Relaxed structures from a DFT study of an uncharged 180° domain wall in an SnS-type monolayer of SnTe; at +2% strain along the armchair axis with the other axis held, two walls per 10 cells

They can include metastable forms, forms that only their symmetry keeps from distorting, and reference structures, such as a clean host or a free molecule. Many lattices were held, and may come from another functional.

A free-standing sheet (2 Sn and 2 Te atoms), relaxed in r2SCAN+rVV10:
4
Lattice="4.6972 0 0 0 4.5005 0 0 0 18" pbc="T T F"
Te 0.199 0 7.478
Sn 2.548 2.25 7.644
Sn 0.199 0 10.356
Te 2.548 2.25 10.522

A free-standing sheet (12 Sn and 12 Te atoms), relaxed in r2SCAN+rVV10:
24
Lattice="4.6972 0 0 0 27.0031 0 0 0 18" pbc="T T F"
Te 0.055 0 7.498
Te 0.055 4.501 7.498
Te 0.055 9.001 7.498
Te 0.055 13.502 7.498
Te 0.055 18.002 7.498
Te 0.055 22.503 7.498
Sn 2.691 2.25 7.619
Sn 2.691 6.751 7.619
Sn 2.691 11.251 7.619
Sn 2.691 15.752 7.619
Sn 2.691 20.252 7.619
Sn 2.691 24.753 7.619
Sn 0.343 0 10.381
Sn 0.343 4.501 10.381
Sn 0.343 9.001 10.381
Sn 0.343 13.502 10.381
Sn 0.343 18.002 10.381
Sn 0.343 22.503 10.381
Te 2.404 2.25 10.502
Te 2.404 6.751 10.502
Te 2.404 11.251 10.502
Te 2.404 15.752 10.502
Te 2.404 20.252 10.502
Te 2.404 24.753 10.502

A free-standing sheet (12 Sn and 12 Te atoms), relaxed in r2SCAN+rVV10:
24
Lattice="4.6972 0 0 0 27.0031 0 0 0 18" pbc="T T F"
Te 0.197 0 7.478
Te 0.203 4.5 7.478
Te 0.205 9.001 7.479
Te 0.201 13.502 7.478
Te 0.196 18.001 7.478
Te 0.193 22.503 7.479
Sn 2.559 2.252 7.643
Sn 2.579 6.752 7.642
Sn 2.567 11.253 7.642
Sn 2.537 15.753 7.643
Sn 2.517 20.254 7.642
Sn 2.528 24.754 7.642
Sn 0.188 -0.001 10.357
Sn 0.219 4.499 10.358
Sn 0.23 9 10.358
Sn 0.21 13.5 10.357
Sn 0.18 18.001 10.358
Sn 0.168 22.501 10.358
Te 2.55 2.25 10.522
Te 2.553 6.75 10.521
Te 2.551 11.252 10.522
Te 2.546 15.752 10.522
Te 2.542 20.252 10.521
Te 2.544 24.753 10.522

A free-standing sheet (20 Sn and 20 Te atoms), relaxed in r2SCAN+rVV10:
40
Lattice="4.6972 0 0 0 45.0052 0 0 0 18" pbc="T T F"
Te 0.199 0 7.473
Te 0.23 4.483 7.484
Te 0.256 8.993 7.494
Te 0.256 13.51 7.494
Te 0.23 18.02 7.484
Te 0.199 22.503 7.473
Te 0.168 26.986 7.484
Te 0.143 31.496 7.494
Te 0.143 36.012 7.494
Te 0.168 40.522 7.484
Sn 2.666 2.248 7.644
Sn 2.825 6.747 7.629
Sn 2.87 11.251 7.623
Sn 2.825 15.755 7.629
Sn 2.666 20.255 7.644
Sn 2.43 24.751 7.644
Sn 2.27 29.25 7.629
Sn 2.226 33.754 7.623
Sn 2.27 38.258 7.629
Sn 2.43 42.757 7.644
Sn 0.199 0 10.353
Sn 0.412 4.497 10.364
Sn 0.51 8.999 10.375
Sn 0.51 13.504 10.375
Sn 0.412 18.006 10.364
Sn 0.199 22.503 10.353
Sn 4.683 26.999 10.364
Sn 4.585 31.501 10.375
Sn 4.585 36.006 10.375
Sn 4.683 40.509 10.364
Te 2.562 2.237 10.524
Te 2.594 6.736 10.51
Te 2.607 11.251 10.505
Te 2.594 15.767 10.51
Te 2.562 20.265 10.524
Te 2.533 24.74 10.524
Te 2.502 29.239 10.51
Te 2.488 33.754 10.505
Te 2.502 38.269 10.51
Te 2.533 42.768 10.524

A free-standing sheet (20 Sn and 20 Te atoms), relaxed in r2SCAN+rVV10:
40
Lattice="4.6972 0 0 0 45.0052 0 0 0 18" pbc="T T F"
Te 0.055 0 7.498
Te 0.055 4.501 7.498
Te 0.055 9.001 7.498
Te 0.055 13.502 7.498
Te 0.055 18.002 7.498
Te 0.055 22.503 7.498
Te 0.055 27.003 7.498
Te 0.055 31.504 7.498
Te 0.055 36.004 7.498
Te 0.055 40.505 7.498
Sn 2.692 2.25 7.619
Sn 2.692 6.751 7.619
Sn 2.692 11.251 7.619
Sn 2.692 15.752 7.619
Sn 2.692 20.252 7.619
Sn 2.692 24.753 7.619
Sn 2.692 29.253 7.619
Sn 2.692 33.754 7.619
Sn 2.692 38.254 7.619
Sn 2.692 42.755 7.619
Sn 0.343 0 10.381
Sn 0.343 4.501 10.381
Sn 0.343 9.001 10.381
Sn 0.343 13.502 10.381
Sn 0.343 18.002 10.381
Sn 0.343 22.503 10.381
Sn 0.343 27.003 10.381
Sn 0.343 31.504 10.381
Sn 0.343 36.004 10.381
Sn 0.343 40.505 10.381
Te 2.404 2.25 10.502
Te 2.404 6.751 10.502
Te 2.404 11.251 10.502
Te 2.404 15.752 10.502
Te 2.404 20.252 10.502
Te 2.404 24.753 10.502
Te 2.404 29.253 10.502
Te 2.404 33.754 10.502
Te 2.404 38.254 10.502
Te 2.404 42.755 10.502

A free-standing sheet (20 Sn and 20 Te atoms), relaxed in r2SCAN+rVV10:
40
Lattice="4.6972 0 0 0 45.0052 0 0 0 18" pbc="T T F"
Te 0.19 0.007 7.474
Te 0.224 4.483 7.479
Te 0.256 8.99 7.491
Te 0.263 13.507 7.496
Te 0.242 18.019 7.489
Te 0.209 22.51 7.474
Te 0.174 26.986 7.479
Te 0.142 31.493 7.491
Te 0.136 36.009 7.496
Te 0.156 40.521 7.489
Sn 2.611 2.25 7.646
Sn 2.805 6.748 7.631
Sn 2.872 11.251 7.623
Sn 2.849 15.756 7.628
Sn 2.723 20.256 7.64
Sn 2.484 24.753 7.646
Sn 2.29 29.251 7.631
Sn 2.223 33.754 7.623
Sn 2.247 38.258 7.628
Sn 2.373 42.759 7.64
Sn 0.136 0 10.354
Sn 0.374 4.497 10.36
Sn 0.5 8.997 10.372
Sn 0.524 13.502 10.377
Sn 0.457 18.005 10.369
Sn 0.262 22.503 10.354
Sn 0.024 26.999 10.36
Sn 4.595 31.5 10.372
Sn 4.572 36.004 10.377
Sn 4.639 40.507 10.369
Te 2.557 2.243 10.526
Te 2.591 6.734 10.511
Te 2.611 11.246 10.504
Te 2.605 15.763 10.509
Te 2.573 20.27 10.521
Te 2.538 24.746 10.526
Te 2.505 29.237 10.511
Te 2.484 33.749 10.504
Te 2.491 38.265 10.509
Te 2.523 42.772 10.521

A free-standing sheet (12 Sn and 12 Te atoms), relaxed in PBEsol:
24
Lattice="4.5625 0 0 0 26.839 0 0 0 18" pbc="T T F"
Te 0.194 0 7.439
Te 0.193 4.473 7.439
Te 0.193 8.946 7.439
Te 0.193 13.419 7.439
Te 0.194 17.893 7.439
Te 0.193 22.366 7.439
Sn 2.473 2.236 7.677
Sn 2.478 6.71 7.677
Sn 2.473 11.183 7.677
Sn 2.476 15.656 7.677
Sn 2.471 20.129 7.677
Sn 2.476 24.602 7.677
Sn 0.195 0 10.323
Sn 0.192 4.473 10.323
Sn 0.197 8.946 10.323
Sn 0.192 13.42 10.323
Sn 0.195 17.893 10.323
Sn 0.19 22.366 10.323
Te 2.474 2.237 10.561
Te 2.475 6.71 10.561
Te 2.474 11.183 10.561
Te 2.475 15.656 10.561
Te 2.475 20.129 10.561
Te 2.475 24.602 10.561

A free-standing sheet (20 Sn and 20 Te atoms), relaxed in PBEsol:
40
Lattice="4.5625 0 0 0 44.7316 0 0 0 18" pbc="T T F"
Te 0.139 0 7.443
Te 0.139 4.473 7.443
Te 0.139 8.946 7.443
Te 0.139 13.419 7.443
Te 0.139 17.893 7.443
Te 0.139 22.366 7.443
Te 0.139 26.839 7.443
Te 0.139 31.312 7.443
Te 0.139 35.785 7.443
Te 0.139 40.258 7.443
Sn 2.529 2.237 7.674
Sn 2.529 6.71 7.674
Sn 2.529 11.183 7.674
Sn 2.529 15.656 7.674
Sn 2.529 20.129 7.674
Sn 2.529 24.602 7.674
Sn 2.529 29.076 7.674
Sn 2.529 33.549 7.674
Sn 2.529 38.022 7.674
Sn 2.529 42.495 7.674
Sn 0.248 0 10.326
Sn 0.248 4.473 10.326
Sn 0.248 8.946 10.326
Sn 0.248 13.419 10.326
Sn 0.248 17.893 10.326
Sn 0.248 22.366 10.326
Sn 0.248 26.839 10.326
Sn 0.248 31.312 10.326
Sn 0.248 35.785 10.326
Sn 0.248 40.258 10.326
Te 2.421 2.237 10.557
Te 2.421 6.71 10.557
Te 2.421 11.183 10.557
Te 2.421 15.656 10.557
Te 2.421 20.129 10.557
Te 2.421 24.602 10.557
Te 2.421 29.076 10.557
Te 2.421 33.549 10.557
Te 2.421 38.022 10.557
Te 2.421 42.495 10.557

A free-standing sheet (20 Sn and 20 Te atoms), relaxed in PBEsol:
40
Lattice="4.5625 0 0 0 44.7316 0 0 0 18" pbc="T T F"
Te 0.194 0 7.44
Te 0.193 4.473 7.44
Te 0.195 8.946 7.439
Te 0.196 13.419 7.44
Te 0.195 17.893 7.44
Te 0.193 22.366 7.44
Te 0.194 26.839 7.44
Te 0.192 31.312 7.439
Te 0.191 35.785 7.44
Te 0.192 40.258 7.44
Sn 2.474 2.237 7.677
Sn 2.475 6.709 7.676
Sn 2.48 11.183 7.677
Sn 2.478 15.656 7.677
Sn 2.475 20.129 7.676
Sn 2.475 24.603 7.677
Sn 2.474 29.075 7.676
Sn 2.469 33.549 7.677
Sn 2.471 38.022 7.677
Sn 2.474 42.495 7.676
Sn 0.194 0 10.323
Sn 0.194 4.473 10.324
Sn 0.197 8.946 10.323
Sn 0.199 13.419 10.323
Sn 0.194 17.893 10.324
Sn 0.193 22.366 10.323
Sn 0.193 26.839 10.324
Sn 0.19 31.312 10.323
Sn 0.188 35.785 10.323
Sn 0.193 40.259 10.324
Te 2.474 2.236 10.56
Te 2.476 6.71 10.56
Te 2.477 11.183 10.56
Te 2.476 15.656 10.561
Te 2.474 20.13 10.56
Te 2.475 24.602 10.56
Te 2.473 29.076 10.56
Te 2.472 33.549 10.56
Te 2.473 38.022 10.561
Te 2.475 42.495 10.56

A free-standing sheet (12 Sn and 12 Te atoms), relaxed in LDA:
24
Lattice="4.5246 0 0 0 26.616 0 0 0 18" pbc="T T F"
Te 0.193 0 7.454
Te 0.191 4.436 7.453
Te 0.191 8.872 7.453
Te 0.191 13.308 7.454
Te 0.193 17.744 7.453
Te 0.193 22.18 7.453
Sn 2.453 2.218 7.678
Sn 2.455 6.654 7.678
Sn 2.453 11.09 7.679
Sn 2.455 15.526 7.678
Sn 2.453 19.962 7.678
Sn 2.456 24.398 7.679
Sn 0.193 0 10.322
Sn 0.19 4.436 10.321
Sn 0.193 8.872 10.322
Sn 0.191 13.308 10.322
Sn 0.193 17.744 10.321
Sn 0.191 22.18 10.322
Te 2.453 2.218 10.546
Te 2.453 6.654 10.547
Te 2.453 11.09 10.547
Te 2.455 15.526 10.546
Te 2.455 19.962 10.547
Te 2.455 24.398 10.547

A free-standing sheet (20 Sn and 20 Te atoms), relaxed in LDA:
40
Lattice="4.5246 0 0 0 44.36 0 0 0 18" pbc="T T F"
Te 0.137 0 7.457
Te 0.137 4.436 7.457
Te 0.137 8.872 7.457
Te 0.137 13.308 7.457
Te 0.137 17.744 7.457
Te 0.137 22.18 7.457
Te 0.137 26.616 7.457
Te 0.137 31.052 7.457
Te 0.137 35.488 7.457
Te 0.137 39.924 7.457
Sn 2.509 2.218 7.675
Sn 2.509 6.654 7.675
Sn 2.509 11.09 7.675
Sn 2.509 15.526 7.675
Sn 2.509 19.962 7.675
Sn 2.509 24.398 7.675
Sn 2.509 28.834 7.675
Sn 2.509 33.27 7.675
Sn 2.509 37.706 7.675
Sn 2.509 42.142 7.675
Sn 0.247 0 10.325
Sn 0.247 4.436 10.325
Sn 0.247 8.872 10.325
Sn 0.247 13.308 10.325
Sn 0.247 17.744 10.325
Sn 0.247 22.18 10.325
Sn 0.247 26.616 10.325
Sn 0.247 31.052 10.325
Sn 0.247 35.488 10.325
Sn 0.247 39.924 10.325
Te 2.399 2.218 10.543
Te 2.399 6.654 10.543
Te 2.399 11.09 10.543
Te 2.399 15.526 10.543
Te 2.399 19.962 10.543
Te 2.399 24.398 10.543
Te 2.399 28.834 10.543
Te 2.399 33.27 10.543
Te 2.399 37.706 10.543
Te 2.399 42.142 10.543

A free-standing sheet (20 Sn and 20 Te atoms), relaxed in LDA:
40
Lattice="4.5246 0 0 0 44.36 0 0 0 18" pbc="T T F"
Te 0.192 0 7.454
Te 0.191 4.436 7.454
Te 0.191 8.872 7.454
Te 0.191 13.308 7.454
Te 0.191 17.744 7.454
Te 0.191 22.18 7.454
Te 0.193 26.616 7.454
Te 0.193 31.052 7.454
Te 0.192 35.488 7.454
Te 0.192 39.924 7.454
Sn 2.454 2.218 7.678
Sn 2.452 6.654 7.678
Sn 2.454 11.09 7.678
Sn 2.453 15.526 7.678
Sn 2.454 19.962 7.678
Sn 2.454 24.398 7.678
Sn 2.456 28.834 7.678
Sn 2.455 33.27 7.678
Sn 2.456 37.706 7.678
Sn 2.455 42.142 7.678
Sn 0.192 0 10.322
Sn 0.191 4.436 10.322
Sn 0.19 8.872 10.322
Sn 0.191 13.308 10.322
Sn 0.19 17.744 10.322
Sn 0.192 22.18 10.322
Sn 0.192 26.616 10.322
Sn 0.193 31.052 10.322
Sn 0.192 35.488 10.322
Sn 0.194 39.924 10.322
Te 2.453 2.218 10.546
Te 2.454 6.654 10.546
Te 2.454 11.09 10.546
Te 2.453 15.526 10.546
Te 2.453 19.962 10.546
Te 2.455 24.398 10.546
Te 2.455 28.834 10.546
Te 2.455 33.27 10.546
Te 2.455 37.706 10.546
Te 2.455 42.142 10.546
